Relaxed structures from a DFT study of one H2 molecule in fluorosilicate glass (SiOF) with 7% F (modelled as Si36F8O68)

They can include metastable forms, forms that only their symmetry keeps from distorting, and reference structures, such as a clean host or a free molecule. Many lattices were held, and may come from another functional. Learned potentials proposed many of the starting structures, and made any amorphous part.

A cell of the film with one added H2 (8 F, 2 H, 68 O and 36 Si atoms), relaxed in r2SCAN+rVV10:
114
Lattice="12.0532 0.0236 -0.2607 0.0233 12.0602 -0.1696 -0.2632 -0.1715 11.6149" pbc="T T T"
Si 4.086 11.354 -0.1
O 3.175 7.391 0.024
O 10.877 2.67 0.08
O 8.936 0.931 0.42
O 11.082 8.535 0.434
O 5.582 11.125 0.497
O 7.109 7.199 0.594
O 3.501 2.634 0.884
O 3.131 0.078 1.131
Si 4.653 3.771 1.06
Si 9.868 2.014 1.178
O 3.96 5.194 1.23
Si 3.316 6.647 1.441
O 8.858 3.086 1.835
Si 2.926 1.487 1.879
O 1.823 6.577 2.03
Si 7.845 7.108 2.031
Si 10.661 8.477 1.989
Si 6.073 11.322 2.015
O 9.096 8.12 2.126
O 1.373 1.696 2.214
O 8.373 5.601 2.229
F 7.445 10.572 2.208
O 10.795 1.351 2.305
O 5.504 3.37 2.394
O 6.255 0.822 2.54
O 4.263 7.415 2.511
O 10.979 9.933 2.619
O 11.53 7.324 2.724
Si 8.882 4.266 2.937
O 4.918 10.678 2.927
O 6.786 7.433 3.201
Si 0.193 1.399 3.274
O 3.817 1.552 3.254
Si 5.385 1.996 3.256
Si 0.915 6.662 3.351
O 10.393 4.419 3.46
Si 5.283 7.4 3.769
O 0.426 11.999 3.756
O 0.797 5.154 3.913
Si 11.492 10.792 3.887
O 7.954 3.891 4.21
O 2.7 9.904 4.206
Si 11.757 4.16 4.26
Si 4.296 10.138 4.297
O 0.18 2.601 4.363
O 1.62 7.555 4.498
O 10.211 11.422 4.637
O 5.998 2.222 4.733
O 5.004 8.728 4.652
O 5.053 6.145 4.78
O 8.548 1.423 4.95
Si 7.509 2.649 5.124
Si 1.681 9.038 5.138
O 0.251 9.778 5.129
H 8.834 6.977 5.185
H 8.585 6.346 5.494
F 7.438 10.07 5.523
O 4.576 11.214 5.456
Si 9.573 0.479 5.769
O 11.567 4.527 5.827
F 11.421 7.129 6.036
F 10.72 1.388 6.37
Si 4.794 5.949 6.367
F 7.518 3.064 6.647
O 3.698 4.756 6.615
O 2.183 8.942 6.668
O 8.85 11.82 6.828
Si 7.656 10.747 6.941
Si -0.146 5.779 7.014
O 4.191 7.28 7.039
O 6.166 5.591 7.126
Si 4.753 11.242 7.053
O 1.439 5.952 7.274
O 6.316 11.541 7.363
Si 3.406 8.542 7.645
Si 2.548 4.874 7.744
O 4.409 9.813 7.724
O 3.784 0.349 7.796
O 8.04 9.58 7.985
O 1.749 3.511 8.072
O 8.527 5.578 8.191
O 11.164 5.638 8.154
Si 6.952 5.393 8.519
O 6.641 3.94 9.144
F 3.27 5.351 9.079
Si 9.862 5.589 9.091
O 2.908 8.194 9.139
Si 3.603 1.033 9.244
O 11.717 2.507 9.22
O 4.505 2.374 9.293
Si 1.237 2.778 9.425
O 2.055 1.402 9.537
Si 8.417 9.823 9.549
O 9.265 1.652 9.623
O 6.572 6.505 9.62
O 9.985 9.508 9.806
O 8.059 11.365 9.828
O 9.876 4.243 9.964
Si 10.383 2.724 10.103
Si 5.842 2.888 10.052
O 9.905 6.867 10.081
F 0.116 8.12 10.127
O 4.061 -0.031 10.348
O 6.755 1.594 10.378
Si 8.163 0.822 10.491
Si 10.708 8.219 10.464
O 7.589 8.827 10.488
F 1.556 3.751 10.64
Si 3.467 8.351 10.647
O 5.073 8.297 10.679
Si 6.529 7.644 10.751
O 3.053 9.811 11.203
O 5.391 3.618 11.42

A cell of the film with one added H2 (8 F, 2 H, 68 O and 36 Si atoms), relaxed in r2SCAN+rVV10:
114
Lattice="12.0532 0.0236 -0.2607 0.0233 12.0602 -0.1696 -0.2632 -0.1715 11.6149" pbc="T T T"
O 5.678 3.69 -0.16
Si 3.954 11.259 -0.084
O 10.867 2.608 0.083
O 3.248 7.22 0.09
O 8.977 0.825 0.42
O 11.076 8.546 0.5
O 5.466 11.112 0.486
O 7.119 7.174 0.661
O 3.534 2.557 0.955
O 3.006 0.024 1.121
Si 4.732 3.642 1.133
Si 9.901 1.907 1.189
O 4.095 5.08 1.397
Si 3.408 6.525 1.535
Si 2.951 1.407 1.941
O 8.876 2.937 1.892
Si 5.969 11.111 2.006
O 1.925 6.447 2.146
Si 7.882 7.001 2.073
Si 10.693 8.408 2.062
F 7.196 10.123 2.099
O 8.385 5.472 2.168
O 9.147 7.989 2.201
O 10.878 1.255 2.276
O 1.438 1.693 2.371
O 5.634 3.137 2.397
H 8.996 11.507 2.495
O 6.336 0.548 2.638
O 4.346 7.361 2.558
O 11.613 7.258 2.733
O 10.949 9.855 2.746
Si 8.885 4.166 2.937
O 4.761 10.547 2.9
H 8.699 -0.001 3.073
Si 0.215 1.317 3.345
O 3.913 1.377 3.269
Si 5.491 1.781 3.284
O 6.865 7.261 3.297
Si 0.958 6.548 3.423
O 10.389 4.357 3.467
Si 5.351 7.314 3.829
O 0.452 11.906 3.808
O 0.789 5.038 3.971
Si 11.516 10.716 3.994
O 7.95 3.845 4.221
Si 11.721 4.071 4.312
O 2.706 9.739 4.33
Si 4.29 10.022 4.336
O 0.101 2.494 4.459
O 1.613 7.415 4.62
O 5.101 8.665 4.684
O 6.112 2.045 4.754
O 5.054 6.074 4.84
O 10.31 11.387 4.826
O 8.725 1.466 5.054
Si 7.576 2.601 5.164
O 0.258 9.672 5.21
Si 1.667 8.901 5.253
F 7.494 10.111 5.506
O 4.602 11.133 5.455
Si 9.662 0.47 5.921
O 11.495 4.455 5.869
F 11.309 7.047 6.046
Si 4.758 5.886 6.419
F 10.806 1.324 6.597
O 3.628 4.72 6.629
F 7.512 3.055 6.673
Si 11.822 5.742 6.786
O 2.12 8.831 6.797
O 8.829 11.836 6.919
Si 7.667 10.724 6.959
O 4.175 7.232 7.077
Si 4.745 11.173 7.058
O 6.103 5.504 7.21
O 1.354 5.903 7.305
O 6.302 11.463 7.396
Si 3.39 8.471 7.726
O 4.371 9.758 7.746
O 3.777 0.296 7.772
Si 2.478 4.833 7.756
O 8.068 9.522 7.958
O 1.698 3.458 8.072
O 11.081 5.596 8.189
O 8.445 5.598 8.31
Si 6.879 5.312 8.608
F 3.201 5.3 9.093
Si 3.548 0.926 9.239
O 11.681 2.468 9.224
O 6.623 3.822 9.174
Si 9.808 5.539 9.165
O 2.941 8.106 9.229
O 4.482 2.239 9.373
Si 1.203 2.71 9.42
O 2.002 1.323 9.49
Si 8.427 9.716 9.533
O 9.253 1.558 9.629
O 6.422 6.374 9.735
O 9.991 9.396 9.809
O 8.063 11.251 9.853
O 9.804 4.157 9.976
Si 10.349 2.652 10.109
Si 5.837 2.765 10.091
O 3.918 11.846 10.137
O 9.926 6.769 10.211
F 0.129 8.026 10.217
O 6.753 1.471 10.412
O 7.593 8.687 10.429
Si 8.171 0.711 10.506
Si 10.714 8.145 10.537
F 1.56 3.645 10.654
Si 3.467 8.248 10.748
Si 6.5 7.57 10.809
O 5.076 8.298 10.791
O 2.961 9.669 11.332

A cell of the film with one added H2 (8 F, 2 H, 68 O and 36 Si atoms), relaxed in r2SCAN+rVV10:
114
Lattice="11.7977 -0.0413 0.3888 -0.0411 11.6705 -0.2597 0.3926 -0.262 12.277" pbc="T T T"
Si 7.215 6.908 0.234
O 0.205 0.328 0.267
Si 2.576 4.03 0.339
O 3.946 4.933 0.362
Si 5.703 9.424 0.377
O 2.967 2.494 0.715
O 9.684 4.195 0.871
O 6.225 7.992 0.881
O 4.218 9.61 0.944
Si 2.693 9.144 1.045
O 6.676 10.571 0.95
Si 6.506 0.495 1.137
O 9.565 0.893 1.203
O 4.922 0.782 1.254
O 1.493 4.555 1.409
O 8.14 6.309 1.395
O 1.831 10.47 1.366
Si 0.384 11.15 1.357
Si 3.967 1.922 1.845
Si 8.662 4.888 1.915
O 11.024 9.987 1.923
O 7.33 3.964 2.049
F 10.587 7.461 1.966
O 2.495 8.042 2.202
O 7.308 1.147 2.389
O 4.884 3.134 2.388
Si 8.905 1.119 2.64
F 0.316 0.483 2.841
Si 10.741 8.731 2.898
Si 6.042 4.028 3.01
Si 1.232 4.587 3.015
O 3.131 1.379 3.123
F 5.552 5.531 3.09
O 9.457 2.414 3.373
O 9.358 5.003 3.374
O 1.192 6.118 3.484
Si 1.594 7.671 3.481
O 0.226 8.549 3.462
F 9.262 -0.085 3.598
O 2.417 3.819 3.806
O 11.651 3.809 3.793
O 9.42 8.898 3.791
Si 10.073 3.722 4.082
Si 2.785 2.348 4.384
O 6.38 3.526 4.508
O 2.41 8.022 4.821
O 7.633 10.364 5.101
O 6.321 1.005 5.238
O 1.551 1.77 5.206
Si 8.8 9.264 5.232
O 4.082 2.459 5.345
Si 5.684 2.467 5.505
O 9.739 3.631 5.65
F 5.147 10.498 5.744
F 8.145 7.953 5.829
Si 6.513 11.29 5.778
O 0.258 11.355 5.832
H 10.212 6.369 5.893
H 10.902 6.544 6.116
O 9.934 9.756 6.263
Si 2.043 8.275 6.365
Si 0.74 1.195 6.458
O 0.508 8.778 6.466
Si 11.369 10.043 6.944
F 5.989 2.912 6.99
O 3.037 9.391 6.955
O 11.265 2.087 7.147
Si 9.89 2.924 7.095
O 2.203 6.894 7.188
O 8.67 1.903 7.385
O 6.915 -0.039 7.564
O 1.671 1.217 7.766
O 9.876 4.075 8.215
Si 3.724 9.911 8.312
Si 7.907 0.907 8.41
Si 1.688 6.044 8.456
O 5.232 9.336 8.509
O 11.188 10.409 8.509
O 3.781 -0.153 8.594
O 2.554 4.684 8.559
O 11.931 5.668 8.649
Si 2.747 1.032 8.931
O 8.966 -0.025 9.179
O 3.582 2.375 9.185
Si 10.49 5.196 9.19
O 9.51 6.482 9.187
O 7.096 7.609 9.287
O 7.059 1.703 9.53
Si 9.943 10.562 9.526
O 2.833 9.364 9.567
Si 3.336 3.878 9.712
Si 5.761 8.406 9.728
O 9.245 9.115 9.656
O 1.915 6.883 9.825
Si 8.625 7.645 9.865
O 4.766 4.569 10.066
F 1.946 0.661 10.246
O 4.504 7.457 10.184
Si 2.958 7.97 10.391
O 10.698 4.532 10.66
O 10.479 11.124 10.935
O 6.123 9.304 11.034
Si 7.329 2.103 11.068
O 8.708 2.93 11.129
O 2.434 3.827 11.084
Si 5.507 4.499 11.515
O 8.588 7.358 11.453
O 11.14 2.041 11.622
O 6.123 3.005 11.639
Si 10.178 3.356 11.637
O 6.703 5.549 11.724
O 2.603 8.21 11.936
O 7.434 0.784 11.994
Si 11.02 0.549 12.262

A cell of the film with one added H2 (8 F, 2 H, 68 O and 36 Si atoms), relaxed in r2SCAN+rVV10:
114
Lattice="11.7977 -0.0413 0.3888 -0.0411 11.6705 -0.2597 0.3926 -0.262 12.277" pbc="T T T"
Si 7.216 6.915 0.225
O 0.198 0.316 0.253
Si 2.581 4.041 0.325
O 3.953 4.941 0.349
Si 5.701 9.431 0.369
O 2.966 2.504 0.702
O 9.681 4.202 0.886
O 6.222 7.997 0.87
O 4.217 9.618 0.942
O 6.674 10.579 0.943
Si 2.699 9.13 1.045
Si 6.506 0.502 1.126
O 4.923 0.792 1.236
O 9.579 0.924 1.225
O 1.819 10.449 1.344
Si 0.379 11.145 1.346
O 1.501 4.572 1.395
O 8.137 6.319 1.391
Si 3.963 1.927 1.831
Si 8.655 4.901 1.922
O 11.008 9.998 1.936
F 10.577 7.471 1.969
O 7.323 3.977 2.055
O 2.506 8.041 2.215
O 7.302 1.159 2.38
O 4.877 3.138 2.383
Si 8.896 1.134 2.655
F 0.329 0.486 2.826
Si 10.737 8.738 2.907
Si 6.034 4.027 3.015
Si 1.228 4.589 2.999
O 3.123 1.376 3.103
F 5.54 5.528 3.113
O 9.428 2.422 3.417
O 9.35 5.016 3.381
O 1.182 6.116 3.482
Si 1.594 7.668 3.485
O 0.228 8.549 3.46
F 9.239 -0.081 3.605
O 2.407 3.814 3.792
O 11.643 3.808 3.754
O 9.424 8.9 3.811
Si 10.071 3.738 4.087
Si 2.771 2.341 4.366
O 6.371 3.508 4.508
O 2.403 8.014 4.828
O 7.617 10.334 5.118
O 6.306 0.981 5.225
O 1.532 1.767 5.186
O 4.068 2.442 5.33
Si 8.807 9.259 5.254
Si 5.669 2.443 5.495
O 9.786 3.685 5.667
F 5.137 10.489 5.771
Si 6.505 11.278 5.784
F 8.197 7.932 5.862
O 0.27 11.352 5.854
O 9.933 9.782 6.28
Si 2.029 8.265 6.371
Si 0.743 1.201 6.457
O 0.491 8.764 6.466
F 5.965 2.877 6.985
O 3.013 9.389 6.964
Si 11.373 10.043 6.962
Si 9.901 2.945 7.099
O 11.264 2.088 7.155
O 2.206 6.886 7.191
O 8.664 1.933 7.356
O 6.92 -0.024 7.56
O 1.694 1.241 7.749
O 9.879 4.076 8.241
Si 3.711 9.894 8.321
Si 7.917 0.931 8.39
O 2.563 4.655 8.534
Si 1.702 6.02 8.452
O 5.223 9.325 8.504
O 11.202 10.399 8.531
O 3.766 -0.17 8.614
O 11.941 5.656 8.652
Si 2.744 1.029 8.933
O 8.995 0.005 9.141
O 3.597 2.358 9.204
Si 10.497 5.208 9.204
O 9.531 6.506 9.187
O 7.103 7.611 9.281
O 7.078 1.72 9.521
Si 9.938 10.583 9.524
O 9.217 9.146 9.649
O 2.829 9.331 9.577
Si 3.346 3.87 9.703
Si 5.767 8.403 9.723
O 1.95 6.834 9.831
Si 8.631 7.662 9.861
O 4.774 4.567 10.053
F 1.912 0.664 10.231
O 4.525 7.441 10.187
Si 2.975 7.936 10.398
O 10.697 4.559 10.682
O 10.447 11.157 10.938
O 6.121 9.311 11.026
Si 7.339 2.112 11.063
O 8.716 2.942 11.135
O 2.438 3.837 11.071
H 11.654 8.579 11.25
O 8.592 7.37 11.449
Si 5.514 4.504 11.502
O 11.149 2.06 11.634
O 6.131 3.01 11.633
Si 10.182 3.372 11.649
O 6.711 5.554 11.712
H 11.36 8.051 11.685
O 2.627 8.167 11.944
O 7.443 0.789 11.984
Si 11.014 0.566 12.268

A cell of the film with one added H2 (8 F, 2 H, 68 O and 36 Si atoms), relaxed in r2SCAN+rVV10:
114
Lattice="11.7977 -0.0413 0.3888 -0.0411 11.6705 -0.2597 0.3926 -0.262 12.277" pbc="T T T"
O 0.202 0.343 0.249
Si 7.218 6.931 0.213
Si 2.582 4.064 0.321
O 3.956 4.962 0.342
Si 5.695 9.441 0.36
O 2.965 2.527 0.698
O 9.68 4.208 0.861
O 6.225 8.011 0.862
O 4.211 9.62 0.932
O 6.665 10.592 0.932
Si 2.687 9.152 1.03
Si 6.497 0.516 1.116
O 4.915 0.807 1.235
O 9.569 0.924 1.196
O 1.823 10.478 1.347
Si 0.379 11.164 1.339
O 1.503 4.596 1.392
O 8.141 6.328 1.374
Si 3.962 1.948 1.828
Si 8.66 4.909 1.901
O 11.014 10.006 1.904
O 7.326 3.988 2.038
F 10.58 7.479 1.952
O 2.486 8.052 2.189
O 7.301 1.172 2.365
O 4.881 3.157 2.376
Si 8.896 1.142 2.629
F 0.313 0.494 2.826
Si 10.733 8.752 2.881
Si 6.041 4.045 3.003
Si 1.228 4.611 2.995
O 3.121 1.405 3.103
F 5.551 5.547 3.098
O 9.441 2.43 3.382
O 9.358 5.023 3.359
O 0.218 8.571 3.447
O 1.17 6.138 3.479
Si 1.583 7.69 3.47
F 9.242 -0.07 3.582
O 2.415 3.847 3.789
O 11.649 3.819 3.753
O 9.414 8.918 3.777
Si 10.074 3.743 4.067
Si 2.779 2.374 4.365
O 6.383 3.531 4.496
O 2.4 8.043 4.807
O 7.61 10.355 5.088
O 6.309 1.006 5.215
O 1.543 1.804 5.189
Si 8.803 9.284 5.221
O 4.078 2.476 5.325
Si 5.679 2.471 5.487
O 9.768 3.678 5.643
F 5.132 10.513 5.748
F 8.199 7.959 5.841
Si 6.503 11.297 5.765
O 0.277 11.379 5.825
O 9.933 9.815 6.238
Si 0.744 1.224 6.447
Si 2.023 8.293 6.35
O 0.487 8.793 6.444
H 5.087 6.226 6.79
O 3.014 9.41 6.946
Si 11.369 10.073 6.929
F 5.983 2.903 6.976
O 11.261 2.105 7.14
Si 9.892 2.95 7.081
O 2.187 6.91 7.168
O 8.666 1.929 7.352
H 5.394 5.915 7.394
O 6.92 -0.02 7.544
O 1.678 1.256 7.751
O 9.865 4.09 8.213
Si 3.713 9.927 8.299
Si 7.909 0.934 8.385
Si 1.682 6.057 8.436
O 2.553 4.701 8.539
O 5.222 9.352 8.491
O 11.189 10.435 8.495
O 3.773 -0.136 8.581
O 11.926 5.675 8.631
Si 2.748 1.055 8.919
O 8.971 0.007 9.156
O 3.589 2.394 9.18
Si 10.485 5.215 9.181
O 9.511 6.507 9.174
O 7.094 7.631 9.271
O 7.062 1.73 9.506
Si 9.941 10.591 9.508
O 9.241 9.143 9.633
O 2.828 9.38 9.558
Si 3.339 3.901 9.694
Si 5.754 8.422 9.709
O 1.909 6.897 9.806
Si 8.624 7.672 9.848
O 4.771 4.593 10.043
F 1.94 0.685 10.23
O 4.499 7.469 10.165
Si 2.953 7.981 10.375
O 10.692 4.558 10.654
O 10.469 11.149 10.922
Si 7.327 2.123 11.047
O 6.111 9.321 11.017
O 8.709 2.946 11.114
O 2.438 3.861 11.067
O 8.59 7.389 11.437
Si 5.512 4.523 11.492
O 11.142 2.063 11.608
O 6.125 3.028 11.619
Si 10.177 3.375 11.625
O 6.712 5.572 11.697
O 2.601 8.214 11.921
O 7.426 0.802 11.971
Si 11.017 0.571 12.249

A cell of the film with one added H2 (8 F, 2 H, 68 O and 36 Si atoms), relaxed in r2SCAN+rVV10:
114
Lattice="11.7977 -0.0413 0.3888 -0.0411 11.6705 -0.2597 0.3926 -0.262 12.277" pbc="T T T"
Si 7.217 6.912 0.237
O 0.203 0.326 0.271
Si 2.581 4.041 0.342
O 3.953 4.941 0.364
Si 5.695 9.424 0.378
O 2.964 2.505 0.721
O 9.68 4.194 0.885
O 6.221 7.993 0.881
O 4.209 9.604 0.946
Si 2.685 9.135 1.05
O 6.665 10.574 0.955
Si 6.498 0.497 1.138
O 9.57 0.903 1.222
O 4.916 0.788 1.254
O 1.5 4.572 1.411
O 8.139 6.314 1.401
O 1.823 10.461 1.372
Si 0.379 11.149 1.362
Si 3.962 1.928 1.849
Si 8.658 4.894 1.925
O 11.013 9.992 1.929
F 10.579 7.465 1.97
O 7.325 3.972 2.06
O 2.488 8.033 2.208
O 7.3 1.154 2.387
O 4.881 3.137 2.397
Si 8.895 1.125 2.654
F 0.314 0.482 2.847
Si 10.733 8.735 2.903
Si 6.04 4.027 3.025
Si 1.228 4.589 3.016
O 3.124 1.383 3.126
F 5.547 5.528 3.121
O 9.439 2.414 3.405
O 9.357 5.007 3.383
O 1.173 6.117 3.497
Si 1.585 7.669 3.488
O 0.219 8.55 3.465
F 9.239 -0.086 3.61
O 2.413 3.823 3.808
O 11.648 3.801 3.776
O 9.416 8.9 3.8
Si 10.072 3.727 4.091
Si 2.781 2.352 4.387
O 6.385 3.511 4.517
O 2.401 8.022 4.826
O 7.61 10.332 5.115
O 6.312 0.987 5.241
O 1.546 1.781 5.212
Si 8.805 9.262 5.246
O 4.08 2.457 5.347
Si 5.681 2.453 5.51
O 9.767 3.661 5.667
F 5.132 10.494 5.77
Si 6.504 11.276 5.79
F 8.205 7.934 5.863
O 0.277 11.359 5.851
O 9.934 9.795 6.263
Si 2.025 8.27 6.37
Si 0.745 1.205 6.47
O 0.49 8.773 6.464
H 5.027 6.242 6.869
F 5.984 2.89 6.999
O 3.018 9.385 6.967
Si 11.371 10.052 6.953
Si 9.892 2.932 7.103
O 11.263 2.088 7.16
O 2.187 6.886 7.185
O 8.668 1.909 7.374
H 5.494 5.976 7.386
O 6.921 -0.04 7.569
O 1.677 1.239 7.776
O 9.867 4.069 8.238
Si 3.715 9.907 8.318
Si 7.912 0.914 8.408
Si 1.684 6.037 8.457
O 5.224 9.332 8.511
O 11.192 10.412 8.52
O 3.774 -0.156 8.596
O 2.553 4.679 8.56
O 11.926 5.657 8.654
Si 2.751 1.036 8.939
O 8.975 -0.013 9.178
O 3.593 2.375 9.199
Si 10.486 5.196 9.204
O 9.509 6.486 9.196
O 7.094 7.612 9.294
O 7.067 1.711 9.528
Si 9.942 10.57 9.533
O 2.829 9.363 9.578
Si 3.341 3.882 9.715
Si 5.755 8.405 9.731
O 9.241 9.123 9.658
O 1.913 6.878 9.824
Si 8.624 7.651 9.871
O 4.77 4.576 10.067
O 4.501 7.455 10.194
F 1.949 0.664 10.253
Si 2.953 7.965 10.397
O 10.694 4.539 10.677
O 10.469 11.131 10.946
O 6.116 9.307 11.036
Si 7.329 2.104 11.07
O 8.708 2.931 11.14
O 2.439 3.838 11.086
Si 5.511 4.503 11.515
O 8.59 7.367 11.459
O 11.14 2.045 11.634
O 6.123 3.007 11.64
Si 10.176 3.359 11.65
O 6.711 5.55 11.723
O 2.593 8.199 11.941
O 7.429 0.783 11.993
Si 11.016 0.553 12.274

A cell of the film with one added H2 (8 F, 2 H, 68 O and 36 Si atoms), relaxed in r2SCAN+rVV10:
114
Lattice="11.7977 -0.0413 0.3888 -0.0411 11.6705 -0.2597 0.3926 -0.262 12.277" pbc="T T T"
Si 7.237 6.918 0.23
O 0.238 0.312 0.251
Si 2.604 4.025 0.324
O 3.973 4.93 0.353
Si 5.735 9.444 0.379
O 2.993 2.49 0.701
O 9.699 4.19 0.881
O 6.243 8.003 0.873
O 6.729 10.582 0.939
O 4.262 9.646 0.974
Si 6.553 0.505 1.12
Si 2.739 9.176 1.085
O 4.968 0.787 1.213
O 9.614 0.884 1.23
O 1.511 4.557 1.378
O 8.162 6.317 1.39
O 1.869 10.499 1.399
Si 0.416 11.166 1.361
Si 4.002 1.91 1.818
Si 8.679 4.897 1.919
O 11.067 9.996 1.947
F 10.615 7.472 1.965
O 7.348 3.975 2.052
O 2.553 8.079 2.248
O 7.339 1.161 2.38
O 4.912 3.122 2.375
Si 8.933 1.124 2.657
F 0.327 0.525 2.822
Si 10.779 8.732 2.909
Si 6.059 4.018 3.012
Si 1.265 4.58 2.984
O 3.175 1.34 3.091
F 5.557 5.516 3.112
O 9.474 2.419 3.398
O 9.375 5.011 3.378
O 1.257 6.108 3.466
Si 1.636 7.667 3.503
O 0.257 8.526 3.476
F 9.268 -0.08 3.625
O 2.451 3.779 3.74
O 11.674 3.822 3.762
O 9.457 8.902 3.8
Si 10.102 3.735 4.082
Si 2.807 2.315 4.341
O 6.398 3.499 4.504
O 2.425 8 4.863
O 7.628 10.316 5.103
O 6.333 0.972 5.219
O 1.562 1.743 5.151
Si 8.829 9.252 5.24
O 4.093 2.434 5.319
Si 5.694 2.433 5.489
O 9.806 3.665 5.66
F 8.229 7.919 5.844
F 5.155 10.488 5.775
O 0.303 11.328 5.817
Si 6.529 11.268 5.778
H 1.472 4.666 5.982
H 0.756 4.487 6.071
O 9.943 9.787 6.273
Si 0.776 1.176 6.422
Si 2.044 8.29 6.397
O 0.495 8.755 6.472
Si 11.387 10.042 6.947
F 5.989 2.866 6.98
O 3.005 9.446 6.973
O 11.29 2.05 7.121
Si 9.939 2.926 7.093
O 2.246 6.947 7.267
O 8.7 1.926 7.381
O 6.958 -0.035 7.551
O 1.73 1.221 7.711
O 9.968 4.066 8.224
Si 3.722 9.922 8.332
Si 7.941 0.917 8.399
Si 1.707 6.078 8.51
O 5.227 9.333 8.51
O 11.221 10.429 8.51
O 3.805 -0.143 8.635
O 2.559 4.708 8.572
O 11.941 5.75 8.707
Si 2.768 1.054 8.911
O 8.997 -0.017 9.171
O 3.608 2.395 9.156
Si 10.516 5.208 9.214
O 9.49 6.458 9.195
O 7.108 7.633 9.291
O 7.09 1.709 9.518
Si 9.969 10.568 9.523
O 9.282 9.112 9.636
O 2.842 9.364 9.591
Si 3.36 3.891 9.702
Si 5.773 8.423 9.737
O 1.946 6.879 9.9
Si 8.639 7.652 9.863
O 4.791 4.581 10.057
F 1.926 0.716 10.211
O 4.529 7.47 10.217
Si 2.985 7.983 10.435
O 10.732 4.542 10.681
O 10.488 11.123 10.941
O 6.135 9.334 11.036
Si 7.362 2.115 11.054
O 8.734 2.955 11.112
O 2.462 3.82 11.071
Si 5.534 4.504 11.505
O 8.607 7.38 11.454
O 11.153 2.038 11.632
O 6.151 3.01 11.625
Si 10.201 3.36 11.645
O 6.729 5.556 11.719
O 7.492 0.8 11.983
O 2.645 8.239 11.979
Si 11.044 0.543 12.268

A cell of the film with one added H2 (8 F, 2 H, 68 O and 36 Si atoms), relaxed in r2SCAN+rVV10:
114
Lattice="11.7977 -0.0413 0.3888 -0.0411 11.6705 -0.2597 0.3926 -0.262 12.277" pbc="T T T"
Si 7.171 6.89 0.216
O 0.157 0.303 0.254
Si 2.536 4.021 0.321
O 3.908 4.919 0.342
Si 5.648 9.399 0.362
O 2.92 2.484 0.697
O 9.635 4.167 0.862
O 6.177 7.969 0.865
O 4.164 9.58 0.935
O 6.619 10.551 0.931
Si 2.64 9.111 1.032
Si 6.452 0.475 1.117
O 4.869 0.766 1.235
O 9.522 0.879 1.2
Si 0.332 11.124 1.344
O 1.456 4.55 1.392
O 8.094 6.286 1.376
O 1.776 10.436 1.351
Si 3.916 1.906 1.828
Si 8.613 4.867 1.903
O 10.966 9.967 1.911
O 7.281 3.944 2.038
F 10.533 7.441 1.951
O 2.439 8.007 2.187
O 7.254 1.129 2.369
O 4.834 3.116 2.377
Si 8.849 1.099 2.633
F 0.268 0.455 2.83
Si 10.687 8.71 2.885
Si 5.997 4 3.005
Si 1.182 4.567 2.996
O 3.075 1.362 3.102
F 5.509 5.502 3.105
F 9.153 11.557 3.327
O 9.395 2.387 3.385
O 9.311 4.98 3.361
O 0.173 8.527 3.448
O 1.126 6.093 3.48
Si 1.538 7.645 3.47
O 2.367 3.802 3.791
O 11.602 3.777 3.754
O 9.369 8.872 3.782
Si 10.027 3.7 4.069
Si 2.734 2.329 4.366
O 6.341 3.481 4.496
O 2.356 8 4.807
O 7.566 10.308 5.093
O 6.262 0.957 5.22
O 1.5 1.757 5.193
Si 8.758 9.236 5.227
O 4.034 2.433 5.325
Si 5.634 2.424 5.489
O 9.721 3.636 5.645
F 8.152 7.911 5.845
F 5.09 10.463 5.756
Si 6.459 11.25 5.771
O 0.226 11.335 5.826
O 9.887 9.765 6.246
Si 1.982 8.249 6.35
Si 0.698 1.179 6.449
O 0.445 8.75 6.445
H 5.625 6.167 6.783
H 4.925 5.953 6.923
O 2.97 9.369 6.945
Si 11.325 10.028 6.933
F 5.937 2.858 6.977
O 11.218 2.065 7.142
Si 9.848 2.908 7.083
O 2.147 6.869 7.171
O 8.623 1.886 7.355
O 6.879 -0.065 7.549
O 1.63 1.207 7.755
O 9.821 4.048 8.215
Si 3.669 9.885 8.298
Si 7.867 0.891 8.389
Si 1.636 6.017 8.439
O 2.51 4.662 8.539
O 5.178 9.309 8.491
O 11.147 10.391 8.499
O 3.731 -0.178 8.581
O 11.88 5.635 8.631
Si 2.704 1.012 8.92
O 8.931 -0.034 9.16
O 3.542 2.353 9.176
Si 10.44 5.173 9.183
O 9.464 6.463 9.178
O 7.05 7.591 9.271
O 7.019 1.686 9.508
Si 9.898 10.547 9.512
O 9.197 9.101 9.635
O 2.782 9.338 9.556
Si 3.294 3.859 9.694
Si 5.707 8.379 9.709
O 1.861 6.857 9.808
Si 8.578 7.63 9.85
O 4.724 4.552 10.045
F 1.902 0.64 10.235
O 4.452 7.426 10.164
Si 2.907 7.941 10.375
O 10.65 4.515 10.655
O 10.426 11.104 10.927
Si 7.283 2.082 11.049
O 6.063 9.277 11.019
O 8.663 2.909 11.115
O 2.392 3.816 11.066
O 8.542 7.348 11.439
Si 5.466 4.482 11.492
O 11.094 2.019 11.611
O 6.079 2.986 11.62
Si 10.131 3.333 11.627
O 6.664 5.531 11.699
O 2.555 8.176 11.921
O 7.384 0.762 11.974
Si 10.97 0.528 12.254
